Relaxed structures from a DFT study of an O vacancy in amorphous Ga-Zn oxide (Ga:Zn = 2:1)

They can include metastable forms and reference structures, such as a clean host or a free molecule. Learned potentials proposed many of the starting structures, and made any amorphous part.

A periodic cell (Ga48O95Zn24, charge +2), relaxed in HSE06:
167
Lattice="12.8389 0 0 0 12.8389 0 0 0 12.8389" pbc="T T T"
O 3.274 1.289 0.028
O 1.488 3.876 0.021
Zn 9.355 7.766 0.051
O 11.347 10.675 0.094
Zn 4.538 8.188 0.203
Ga 12.503 3.925 0.29
O 11.879 2.144 0.424
O 5.938 9.608 0.417
O 0.672 12.558 0.444
O 4.791 6.224 0.54
O 5.469 12.388 0.65
Ga 10.159 1.345 0.831
Zn 3.56 12.176 0.824
O 6.979 4.591 0.878
O 9.444 12.452 0.928
Zn 2.682 2.804 1.134
O 7.757 7.638 1.233
Ga 7.288 2.806 1.341
Ga 12.018 6.599 1.446
O 10.853 8.005 1.384
O 3.241 8.886 1.41
Ga 12.834 0.972 1.563
O 9.085 2.637 1.584
Ga 1.471 8.718 1.57
O 11.723 4.79 1.742
Ga 11.4 9.761 1.69
Ga 6.956 9.178 1.871
Ga 7.418 6.012 2.009
O 4.029 3.786 2.168
Ga 4.445 5.621 2.206
O 0.803 7.074 2.234
O 1.296 2.015 2.289
O 0.305 9.975 2.378
O 7.522 10.87 2.409
O 11.274 0.755 2.491
Zn 5.892 11.986 2.532
Zn 10.145 4 2.58
Ga 9.106 11.761 2.61
O 9.024 5.581 2.773
O 3.895 11.72 2.793
O 6.431 2.183 2.915
Zn 3.932 9.646 3.035
O 10.343 10.478 3.013
O 6.016 5.91 3.164
O 5.734 8.97 3.314
O 3.406 6.426 3.446
Ga 4.839 2.937 3.6
Ga 1.639 6.143 3.6
O 8.908 0.355 3.812
Ga 1.765 2.57 3.94
Ga 10.559 1.307 4.093
O 3.451 1.706 4.056
O 1.345 4.399 4.114
O 8.383 8.255 4.12
O 2.365 9.487 4.132
Ga 0.908 10.599 4.057
Ga 9.265 6.626 4.234
Ga 3.242 12.663 4.236
Ga 7.327 1.213 4.313
O 10.245 3.066 4.261
O 1.408 12.387 4.275
O 10.911 7.431 4.44
O 6.114 12.678 4.477
Zn 10.084 9.288 4.563
Ga 6.764 8.717 4.804
Zn 5 6.018 4.867
O 4.951 4.03 5.043
O 0.989 6.879 5.16
O 12.377 10.382 5.271
O 11.358 0.551 5.537
O 0.815 2.366 5.484
Zn 8.958 3.58 5.598
O 8.796 5.558 5.65
Zn 2.382 8.22 5.568
O 7.408 2.392 5.657
Ga 12.102 6.899 5.685
Zn 0.417 0.494 5.792
Ga 0.625 4.164 5.868
Zn 10.842 11.697 5.875
O 3.85 12.062 5.922
O 6.423 7.262 5.992
O 6.647 10.145 5.959
Ga 5.715 11.741 6.038
O 9.721 10.335 6.129
O 11.887 5.116 6.237
O 3.806 7.004 6.182
Zn 5.805 3.25 6.549
Ga 7.901 6.514 6.924
O 1.668 9.355 6.943
Ga 12.768 9.738 6.942
O 11.908 8.067 7.135
O 1.818 4.535 7.206
Zn 8.235 9.91 7.176
Zn 5.18 7.986 7.327
O 8.866 8.013 7.316
O 1.298 0.015 7.405
O 9.63 3.349 7.441
Ga 3.279 5.734 7.382
Ga 3.129 12.763 7.523
O 4.42 4.377 7.836
Ga 10.938 4.548 7.805
O 5.89 12.275 7.817
O 3.864 1.531 7.879
O 4.792 9.67 8.069
Ga 10.446 7.79 8.202
O 12.24 11.037 8.173
O 6.571 2.914 8.326
Zn 2.964 3.118 8.346
Zn 2.877 9.685 8.264
O 7.569 5.538 8.404
Zn 5.639 1.205 8.732
Ga 8.37 2.835 8.679
O 12.455 4.053 8.674
O 2.327 6.591 8.688
O 10.288 6.035 8.771
O 4.967 6.856 8.929
Zn 5.886 4.721 9.031
Ga 0.962 5.337 9.039
O 7.67 10.244 9.015
Ga 5.917 10.815 8.98
O 2.782 11.586 9.066
Ga 0.901 12.143 9.106
O 8.326 1.127 9.425
Zn 0.12 2.453 9.636
O 10.402 9.064 9.553
O 11.082 1.878 9.742
Ga 11.467 10.546 9.785
O 1.937 3.886 9.901
Ga 8.692 5.818 9.966
O 12.784 6.606 9.988
O 1.048 0.871 10.11
O 8.92 3.926 10.147
Ga 3.424 7.373 10.064
O 7.873 7.611 10.113
O 2.587 9.055 10.119
Ga 9.891 0.573 10.151
Ga 8.622 9.281 10.248
Ga 6.141 7.199 10.342
O 10.237 11.694 10.549
O 5.464 1.005 10.601
O 0.209 11.023 10.578
Ga 3.359 10.63 10.709
O 5.192 10.917 10.691
O 6.443 5.412 10.852
Ga 10.268 3.023 10.999
Ga 11.49 5.984 11.127
O 4.827 8.058 11.179
Zn 7.35 0.916 11.304
O 2.59 6.354 11.405
O 11.593 4.139 11.494
Ga 2.576 4.535 11.528
O 9.752 6.394 11.484
Zn 0.975 7.524 11.531
O 7.765 11.874 11.705
Zn 1.8 0.492 11.803
O 9.535 1.529 11.849
O 4.276 3.749 11.883
Ga 4.822 1.871 12.034
O 8.964 9.501 12.023
O 2.57 11.423 12.123
Ga 6.187 11.172 12.315
Ga 9.515 11.26 12.313
Ga 5.665 4.899 12.423
Ga 0.379 10.887 12.444
O 12.587 6.319 12.579
O 6.532 2.158 12.682
O 0.803 9.073 12.711

A periodic cell (Ga48O95Zn24, charge +2), relaxed in r2SCAN:
167
Lattice="12.8389 0 0 0 12.8389 0 0 0 12.8389" pbc="T T T"
O 1.496 3.975 0.038
Zn 9.273 7.792 0.023
O 11.257 10.763 0.125
Ga 12.491 3.981 0.249
Zn 4.463 8.181 0.292
O 11.854 2.21 0.431
O 0.716 12.549 0.454
O 4.759 6.285 0.632
O 5.881 9.528 0.62
O 5.271 12.233 0.575
O 6.871 4.531 0.818
Ga 10.09 1.414 0.873
Zn 3.472 11.324 0.93
O 9.239 12.518 0.886
Zn 2.727 2.818 1.04
O 7.702 7.585 1.23
O 10.772 8.026 1.345
O 3.183 9.276 1.323
Ga 7.218 2.76 1.368
Ga 11.961 6.642 1.404
Ga 12.807 0.997 1.504
Ga 1.399 8.854 1.628
O 9.003 2.661 1.726
O 11.701 4.833 1.735
Ga 11.279 9.781 1.671
Ga 7.367 5.931 1.963
O 0.782 7.133 2.143
Ga 6.998 9.091 2.051
O 1.332 1.971 2.229
O 3.958 3.77 2.242
Ga 4.404 5.58 2.257
O 0.159 10.081 2.345
O 11.218 0.738 2.421
O 7.411 10.896 2.407
Zn 10.146 4.029 2.607
Ga 9.007 11.805 2.588
Zn 5.805 11.893 2.716
O 8.976 5.585 2.768
O 3.895 11.612 2.94
O 6.323 2.083 2.952
O 10.196 10.485 2.952
O 6.002 5.831 3.185
Zn 3.882 9.505 3.18
O 3.341 6.527 3.386
O 5.675 8.962 3.439
Ga 1.577 6.117 3.501
Ga 4.767 2.893 3.661
O 8.836 0.396 3.782
Ga 1.715 2.527 3.9
O 2.12 9.318 3.877
O 8.272 8.372 3.999
Ga 10.521 1.279 4.057
O 3.4 1.645 4.117
O 1.341 4.371 4.067
Ga 0.733 10.576 4.057
Ga 9.172 6.728 4.172
O 10.278 3.058 4.268
Ga 3.171 12.616 4.331
Ga 7.272 1.191 4.39
O 10.819 7.523 4.376
O 1.35 12.292 4.424
Zn 10.14 9.46 4.623
O 6.166 12.561 4.68
Zn 5.075 5.989 4.904
Ga 6.739 8.724 4.914
O 4.88 4.017 5.106
O 0.894 6.821 5.072
O 12.148 10.21 5.192
O 11.282 0.431 5.45
Zn 2.36 8.115 5.398
O 0.777 2.336 5.467
Zn 8.964 3.622 5.549
O 8.829 5.618 5.622
Ga 11.979 6.799 5.563
O 7.381 2.448 5.677
Ga 0.614 4.153 5.839
Zn 0.273 0.49 5.895
O 9.203 10.594 5.887
O 6.453 7.186 5.97
O 3.813 12.095 6.046
O 11.813 5.035 6.146
O 3.833 7.048 6.113
O 6.127 9.862 6.321
Ga 5.665 11.737 6.279
Zn 10.434 11.895 6.366
Zn 5.81 3.323 6.599
O 1.778 9.368 6.687
Ga 12.781 9.509 6.736
Ga 7.941 6.527 6.949
O 11.869 7.898 7.06
Zn 5.175 8.185 7.15
O 1.813 4.611 7.162
O 8.888 8.077 7.262
Zn 8.183 9.94 7.312
O 9.576 3.364 7.414
Ga 3.245 5.828 7.356
O 1.167 0.082 7.532
Ga 3.019 12.82 7.577
Ga 10.89 4.57 7.78
O 3.739 1.615 7.954
O 4.4 4.531 7.956
O 5.904 12.355 8.006
Ga 10.455 7.796 8.238
O 10.889 12.131 8.222
O 6.505 2.953 8.398
Zn 2.9 3.245 8.434
O 7.494 5.564 8.402
O 12.824 10.274 8.374
Zn 1.87 9.633 8.526
O 12.429 4.141 8.631
Ga 8.336 2.854 8.674
O 2.298 6.711 8.663
Zn 5.457 1.358 8.798
O 10.205 6.04 8.776
O 4.942 7.398 8.835
Ga 0.889 5.469 9.019
O 7.76 10.486 9.088
O 2.776 11.618 9.065
Zn 5.851 4.732 9.175
Ga 0.96 12.388 9.313
O 8.398 1.109 9.364
Ga 10.101 0.398 9.465
O 10.406 9.161 9.487
Ga 11.402 10.777 9.486
O 11.137 1.886 9.749
Ga 6.543 11.768 9.724
Zn 0.137 2.623 9.768
O 1.832 4.04 9.905
O 12.68 6.729 9.944
Ga 8.562 5.83 10.013
O 7.894 7.77 10.008
O 8.879 3.917 10.14
Ga 3.384 7.46 10.081
O 1.233 1.117 10.233
O 2.599 9.144 10.155
Ga 6.152 7.445 10.267
Ga 8.701 9.411 10.259
O 5.721 0.601 10.555
Ga 3.489 10.711 10.594
O 0.035 11.377 10.583
O 10.15 11.753 10.608
O 5.321 10.694 10.718
O 6.541 5.633 10.827
Ga 10.25 2.958 10.97
Ga 11.401 5.99 11.056
O 4.779 7.961 11.284
Zn 7.726 1.048 11.366
O 11.587 4.14 11.417
O 2.449 6.509 11.4
Ga 2.565 4.672 11.521
O 9.664 6.411 11.481
O 7.594 11.842 11.539
O 4.293 4.077 11.56
Zn 0.843 7.616 11.563
Zn 1.938 0.527 11.916
O 9.453 1.692 11.984
O 2.687 11.48 12.022
O 8.862 9.575 12.082
Ga 5.069 0.962 12.325
Ga 5.596 5.046 12.344
Ga 9.529 11.342 12.288
Ga 0.209 10.98 12.395
Ga 6.213 10.955 12.407
O 12.489 6.344 12.526
O 3.394 1.454 12.734
O 6.572 1.915 12.745
O 0.739 9.19 12.712

A periodic cell (Ga48O95Zn24, charge +2), relaxed in HSE06:
167
Lattice="12.8389 0 0 0 12.8389 0 0 0 12.8389" pbc="T T T"
O 1.481 3.978 0.04
Zn 9.278 7.801 0.034
O 11.268 10.751 0.121
Ga 12.484 3.986 0.261
Zn 4.468 8.181 0.282
O 11.846 2.22 0.44
O 0.694 12.554 0.434
O 4.771 6.289 0.637
O 5.891 9.527 0.6
O 5.27 12.228 0.569
O 6.864 4.532 0.826
Ga 10.087 1.417 0.872
Zn 3.479 11.325 0.923
O 9.256 12.511 0.874
Zn 2.734 2.821 1.023
O 7.712 7.594 1.254
O 10.792 8.032 1.343
O 3.183 9.28 1.322
Ga 7.216 2.763 1.369
Ga 11.973 6.647 1.41
Ga 12.803 1 1.492
Ga 1.403 8.855 1.612
O 8.999 2.661 1.72
O 11.698 4.844 1.738
Ga 11.297 9.785 1.673
Ga 7.361 5.935 1.967
Ga 6.989 9.103 2.039
O 0.793 7.137 2.142
O 1.333 1.96 2.219
O 3.962 3.766 2.242
Ga 4.408 5.571 2.25
O 0.177 10.075 2.344
O 11.22 0.742 2.412
O 7.416 10.9 2.393
Zn 10.136 4.035 2.605
Ga 9.013 11.8 2.572
Zn 5.812 11.895 2.728
O 8.961 5.587 2.779
O 10.199 10.483 2.939
O 3.905 11.616 2.947
O 6.327 2.081 2.955
O 5.996 5.837 3.18
Zn 3.882 9.517 3.174
O 3.342 6.498 3.386
O 5.684 8.975 3.434
Ga 1.579 6.114 3.499
Ga 4.767 2.885 3.654
O 8.839 0.39 3.763
Ga 1.714 2.528 3.882
O 2.137 9.311 3.897
Ga 10.524 1.271 4.046
O 8.283 8.374 4.036
O 3.396 1.644 4.107
O 1.334 4.367 4.053
Ga 0.75 10.557 4.061
Ga 9.171 6.731 4.177
O 10.28 3.046 4.255
Ga 3.172 12.616 4.333
Ga 7.285 1.186 4.382
O 10.82 7.507 4.377
O 1.362 12.272 4.43
Zn 10.144 9.472 4.624
O 6.18 12.562 4.69
Zn 5.06 5.978 4.897
Ga 6.735 8.721 4.911
O 4.905 3.999 5.098
O 0.887 6.807 5.065
O 12.164 10.179 5.175
O 11.283 0.427 5.437
O 0.778 2.334 5.444
Zn 2.345 8.102 5.417
Zn 8.993 3.621 5.556
O 8.827 5.621 5.624
Ga 11.976 6.782 5.558
O 7.414 2.435 5.665
Ga 0.622 4.146 5.828
Zn 0.277 0.492 5.882
O 9.226 10.6 5.914
O 6.449 7.185 5.965
O 11.823 5.022 6.147
O 3.825 7.03 6.119
O 3.82 12.111 6.051
O 6.127 9.864 6.313
Ga 5.665 11.737 6.282
Zn 10.418 11.93 6.395
Zn 5.85 3.302 6.574
O 1.761 9.348 6.705
Ga 12.771 9.482 6.724
Ga 7.94 6.532 6.941
O 11.853 7.88 7.049
O 1.825 4.584 7.143
Zn 5.166 8.165 7.143
O 8.874 8.078 7.278
Zn 8.173 9.938 7.311
O 9.588 3.378 7.428
Ga 3.236 5.811 7.357
O 1.164 0.088 7.535
Ga 3.012 12.822 7.579
Ga 10.902 4.583 7.787
O 3.736 1.6 7.985
O 4.396 4.53 7.961
O 5.921 12.351 8.006
Ga 10.448 7.805 8.233
O 10.891 12.167 8.242
O 6.521 2.949 8.381
Zn 2.9 3.247 8.421
O 7.5 5.584 8.403
O 12.777 10.258 8.35
Zn 1.82 9.673 8.54
O 12.435 4.165 8.644
Ga 8.348 2.861 8.68
O 2.29 6.695 8.659
Zn 5.468 1.353 8.8
O 10.204 6.05 8.769
O 4.934 7.394 8.836
Ga 0.89 5.476 9.047
Zn 5.869 4.734 9.143
O 7.751 10.476 9.096
O 2.758 11.626 9.066
Ga 0.956 12.419 9.318
O 8.413 1.127 9.373
Ga 10.111 0.422 9.491
O 10.389 9.172 9.476
Ga 11.387 10.788 9.475
Ga 6.539 11.76 9.726
O 11.132 1.914 9.768
Zn 0.13 2.644 9.789
O 1.834 4.045 9.911
Ga 8.573 5.845 10.003
O 12.673 6.73 9.96
O 7.876 7.759 10.034
O 8.874 3.934 10.142
Ga 3.378 7.467 10.067
O 2.603 9.147 10.135
O 1.221 1.129 10.245
Ga 6.135 7.423 10.268
Ga 8.69 9.397 10.257
O 5.729 0.602 10.561
Ga 3.476 10.711 10.587
O 0.04 11.369 10.559
O 10.164 11.771 10.618
O 5.304 10.71 10.716
O 6.505 5.618 10.822
Ga 10.236 2.977 10.982
Ga 11.401 5.997 11.075
O 4.767 7.968 11.272
Zn 7.727 1.038 11.373
O 11.57 4.153 11.439
O 2.45 6.507 11.383
Ga 2.555 4.675 11.529
O 9.667 6.424 11.477
O 7.59 11.832 11.533
O 4.261 4.053 11.645
Zn 0.844 7.613 11.565
Zn 1.943 0.523 11.918
O 9.449 1.705 11.988
O 2.678 11.472 12.017
O 8.877 9.576 12.071
Ga 5.073 0.961 12.327
Ga 9.544 11.332 12.284
Ga 5.586 5.039 12.35
Ga 0.208 10.981 12.376
Ga 6.205 10.961 12.397
O 12.492 6.347 12.535
O 3.4 1.432 12.745
O 0.746 9.197 12.704
O 6.573 1.904 12.759

A periodic cell (Ga48O95Zn24, charge +2), relaxed in r2SCAN:
167
Lattice="12.8389 0 0 0 12.8389 0 0 0 12.8389" pbc="T T T"
O 6.497 1.861 0.033
O 1.451 3.911 0.004
Zn 9.353 7.753 0.026
O 0.595 9.109 0.024
Zn 4.372 8.114 0.241
O 11.814 2.178 0.364
Ga 12.48 3.949 0.372
O 0.575 12.447 0.436
O 4.641 6.188 0.453
O 11.009 10.734 0.498
O 5.188 12.222 0.51
O 5.788 9.436 0.636
O 6.923 4.577 0.694
Ga 10.082 1.41 0.802
Zn 3.396 11.157 0.939
O 9.133 12.62 0.856
Zn 2.722 2.687 0.975
O 7.697 7.567 1.113
O 3.102 9.101 1.319
Ga 7.21 2.862 1.358
Ga 12.748 0.931 1.483
O 9.04 2.756 1.474
O 10.755 8.011 1.464
Ga 1.321 8.702 1.679
O 11.711 4.844 1.811
Ga 7.38 5.945 1.891
Ga 6.996 9.017 2.044
Ga 11.164 9.749 2.047
O 1.3 1.903 2.107
O 3.939 3.72 2.119
Ga 4.385 5.527 2.117
Ga 11.7 6.641 2.227
O 0.703 6.975 2.177
O 7.417 10.856 2.211
O 11.161 0.792 2.44
O 0.122 9.967 2.497
Zn 5.787 11.931 2.478
Zn 10.092 3.992 2.591
Ga 8.906 11.868 2.561
O 8.98 5.583 2.699
O 3.877 11.441 2.835
O 6.437 2.467 2.982
O 5.972 5.809 3.047
Zn 3.936 9.403 3.12
O 3.345 6.454 3.274
O 10.161 10.719 3.251
O 5.712 8.888 3.437
Ga 1.625 5.962 3.469
Ga 4.739 2.96 3.619
O 8.703 0.436 3.773
Ga 1.679 2.348 3.814
O 8.263 8.305 3.844
O 2.189 9.175 3.852
O 1.335 4.219 3.972
O 11.089 6.898 4.022
O 5.701 0.092 4.131
Ga 10.431 1.274 4.103
O 3.409 1.689 4.06
Ga 9.208 6.763 4.098
Ga 1.028 10.601 4.051
Ga 7.103 1.267 4.326
O 10.182 3.052 4.256
O 1.643 12.322 4.304
Ga 3.613 12.637 4.292
Zn 5.099 5.984 4.793
Ga 6.842 8.787 4.896
O 4.908 4.034 5.082
O 0.991 6.646 5.072
Zn 10.597 11.112 5.088
O 0.47 2.167 5.181
O 12.466 10.543 5.264
Zn 2.409 7.979 5.367
O 11.107 0.296 5.502
Zn 0.276 0.254 5.641
Zn 8.93 3.7 5.568
O 8.852 5.718 5.589
Ga 12.098 6.728 5.556
O 7.404 2.418 5.713
Ga 0.558 3.951 5.703
O 6.38 7.268 5.934
O 6.79 10.299 5.934
O 3.762 6.76 6.055
O 3.91 12.025 6.079
O 11.934 5.006 6.272
Zn 5.817 3.289 6.597
O 1.706 9.194 6.612
O 11.747 8.042 6.825
Ga 12.813 9.618 6.797
Ga 5.368 11.089 6.815
O 9.828 11.068 6.802
Ga 7.889 6.626 6.875
O 1.839 4.133 6.973
O 8.762 8.239 7.09
Ga 3.069 5.501 7.198
Zn 4.992 7.855 7.213
Zn 10.159 0.048 7.312
O 1.239 0.123 7.298
Zn 8.236 10.204 7.273
O 9.725 3.538 7.381
O 4.574 9.635 7.612
Ga 3.047 12.786 7.559
O 4.362 4.327 7.871
Ga 10.968 4.766 7.864
Ga 10.323 8.021 8.008
O 3.822 1.496 8.057
Zn 2.683 9.729 8.064
O 5.902 12.292 8.121
Zn 2.844 3.06 8.339
O 7.502 5.587 8.297
O 6.662 2.923 8.423
O 2.174 6.551 8.446
O 12.803 10.447 8.391
Ga 8.513 2.841 8.586
O 10.167 6.297 8.718
O 9.081 1.064 8.752
Zn 5.596 1.333 8.77
O 11.528 12.567 8.801
O 4.869 6.906 8.902
Ga 0.638 12.22 8.89
Zn 5.819 4.796 9.009
O 2.731 11.526 8.976
O 7.77 10.535 9.147
O 12.187 4.796 9.248
O 10.323 9.228 9.401
Ga 0.976 5.702 9.571
Ga 11.345 10.786 9.626
Ga 6.486 11.697 9.786
O 1.774 3.75 9.879
Ga 3.28 7.298 9.937
O 7.713 7.788 9.909
Ga 10.411 0.67 10.04
Zn 0.396 2.422 10.018
Ga 8.427 5.903 9.963
O 2.463 9.013 9.957
O 11.378 2.251 10.051
O 8.958 4 10.07
O 1.066 0.645 10.177
Ga 8.624 9.347 10.231
O 12.702 7.111 10.326
Ga 6.006 7.406 10.295
Ga 3.397 10.582 10.515
O 5.92 0.627 10.594
Ga 11.244 6.054 10.574
O 5.238 10.667 10.744
O 6.528 5.605 10.778
O 12.755 10.648 10.841
O 10.196 11.824 10.813
Zn 0.667 8.764 10.922
O 2.29 6.109 10.998
Ga 10.281 3.261 11.124
O 4.57 7.976 11.198
O 9.624 6.536 11.327
Ga 2.635 4.365 11.466
O 4.361 3.841 11.577
Zn 7.69 0.878 11.702
O 9.492 1.629 11.731
O 7.562 11.723 11.669
Zn 1.882 0.19 11.824
O 11.391 4.556 11.823
O 8.896 9.475 12.031
O 2.69 11.262 12.025
Ga 4.998 0.963 12.271
Ga 5.602 4.958 12.264
Ga 6.096 10.871 12.436
Ga 9.414 11.241 12.38
O 3.265 1.378 12.523
Ga 12.746 10.834 12.665

A periodic cell (Ga48O95Zn24, charge +2), relaxed in HSE06:
167
Lattice="12.8389 0 0 0 12.8389 0 0 0 12.8389" pbc="T T T"
O 6.496 1.853 0.037
Zn 9.353 7.759 0.028
O 0.593 9.122 0.019
Zn 4.377 8.113 0.246
O 11.808 2.188 0.369
Ga 12.471 3.957 0.366
O 0.559 12.456 0.421
O 4.648 6.188 0.467
O 11.016 10.734 0.495
O 5.189 12.218 0.511
O 5.792 9.44 0.636
O 6.913 4.579 0.698
Ga 10.078 1.413 0.798
O 9.145 12.615 0.849
Zn 3.401 11.155 0.941
Zn 2.716 2.683 0.97
O 7.704 7.574 1.133
O 3.094 9.102 1.326
Ga 7.208 2.865 1.351
Ga 12.744 0.94 1.472
O 9.034 2.755 1.467
O 10.767 8.019 1.466
Ga 1.316 8.702 1.661
O 11.704 4.859 1.796
Ga 7.372 5.949 1.893
Ga 6.992 9.026 2.047
Ga 11.178 9.754 2.042
O 1.297 1.896 2.111
O 3.937 3.714 2.122
Ga 4.385 5.516 2.121
Ga 11.702 6.648 2.23
O 0.703 6.982 2.176
O 7.421 10.859 2.213
O 11.161 0.798 2.426
O 0.136 9.956 2.502
Zn 5.79 11.932 2.487
Zn 10.085 4 2.58
Ga 8.914 11.865 2.553
O 8.963 5.583 2.707
O 3.881 11.448 2.842
O 6.437 2.462 2.971
O 5.967 5.809 3.045
Zn 3.935 9.415 3.123
O 10.172 10.724 3.239
O 3.342 6.435 3.272
O 5.718 8.898 3.439
Ga 1.622 5.967 3.465
Ga 4.743 2.949 3.612
O 8.707 0.435 3.758
Ga 1.683 2.363 3.808
O 8.266 8.304 3.862
O 2.211 9.189 3.894
O 1.328 4.227 3.965
O 11.083 6.884 4.02
O 5.704 0.109 4.129
Ga 10.432 1.272 4.087
O 3.405 1.689 4.052
Ga 9.203 6.761 4.1
Ga 1.033 10.591 4.059
O 10.186 3.046 4.24
Ga 7.113 1.27 4.313
O 1.645 12.31 4.311
Ga 3.608 12.641 4.296
Zn 5.09 5.973 4.794
Ga 6.842 8.787 4.898
O 4.924 4.019 5.072
O 0.975 6.645 5.057
Zn 10.617 11.118 5.081
O 0.493 2.185 5.185
O 12.473 10.513 5.266
Zn 2.392 7.968 5.387
O 11.122 0.304 5.482
Zn 0.293 0.276 5.635
Zn 8.951 3.7 5.565
O 8.848 5.724 5.591
Ga 12.089 6.727 5.553
O 7.42 2.416 5.695
Ga 0.573 3.965 5.703
O 6.382 7.271 5.935
O 6.778 10.294 5.937
O 3.761 6.753 6.061
O 3.917 12.046 6.085
O 11.946 5.01 6.278
Zn 5.836 3.277 6.583
O 1.681 9.137 6.664
O 11.728 8.039 6.817
Ga 12.805 9.604 6.806
Ga 5.364 11.091 6.815
O 9.803 11.093 6.775
Ga 7.888 6.63 6.873
O 1.855 4.143 6.966
O 8.753 8.238 7.11
Ga 3.081 5.506 7.216
Zn 4.991 7.852 7.213
O 1.246 0.126 7.299
Zn 10.164 0.055 7.3
Zn 8.234 10.211 7.272
O 9.73 3.551 7.385
O 4.562 9.635 7.585
Ga 3.05 12.789 7.569
O 4.372 4.332 7.873
Ga 10.976 4.772 7.867
Ga 10.317 8.017 8.011
O 3.82 1.491 8.084
Zn 2.686 9.729 8.07
O 5.9 12.281 8.128
Zn 2.856 3.07 8.334
O 7.506 5.603 8.304
O 6.671 2.914 8.411
O 12.786 10.465 8.381
O 2.179 6.541 8.463
Ga 8.52 2.848 8.584
O 9.09 1.079 8.745
O 10.176 6.298 8.719
Zn 5.599 1.325 8.783
O 11.521 12.571 8.798
O 4.862 6.915 8.906
Ga 0.627 12.226 8.876
Zn 5.836 4.783 9.004
O 2.732 11.523 8.973
O 12.189 4.802 9.249
O 7.758 10.525 9.152
O 10.314 9.24 9.385
Ga 0.976 5.703 9.579
Ga 11.338 10.792 9.623
Ga 6.477 11.684 9.79
O 1.771 3.749 9.879
Ga 3.28 7.297 9.948
O 7.708 7.783 9.937
Ga 10.408 0.675 10.031
Zn 0.395 2.412 10.015
Ga 8.428 5.905 9.968
O 2.471 9.012 9.969
O 11.376 2.249 10.058
O 8.957 4.001 10.068
O 1.059 0.635 10.169
Ga 8.622 9.342 10.227
O 12.701 7.101 10.338
Ga 6.002 7.39 10.294
Ga 3.389 10.587 10.515
O 5.921 0.612 10.603
Ga 11.243 6.048 10.573
O 5.228 10.667 10.75
O 6.521 5.595 10.779
O 12.74 10.637 10.835
O 10.195 11.833 10.808
Zn 0.663 8.761 10.92
O 2.287 6.105 11.002
Ga 10.276 3.258 11.121
O 4.575 7.959 11.204
O 9.628 6.531 11.326
Ga 2.624 4.364 11.465
O 4.346 3.852 11.596
Zn 7.691 0.862 11.718
O 9.49 1.633 11.732
O 7.56 11.71 11.673
Zn 1.885 0.19 11.817
O 11.383 4.55 11.817
O 8.917 9.478 12.019
O 2.693 11.265 12.025
Ga 5.001 0.955 12.275
Ga 5.594 4.962 12.268
Ga 6.091 10.871 12.435
Ga 9.423 11.239 12.372
O 3.272 1.373 12.522
Ga 12.742 10.841 12.651
O 1.44 3.907 12.837
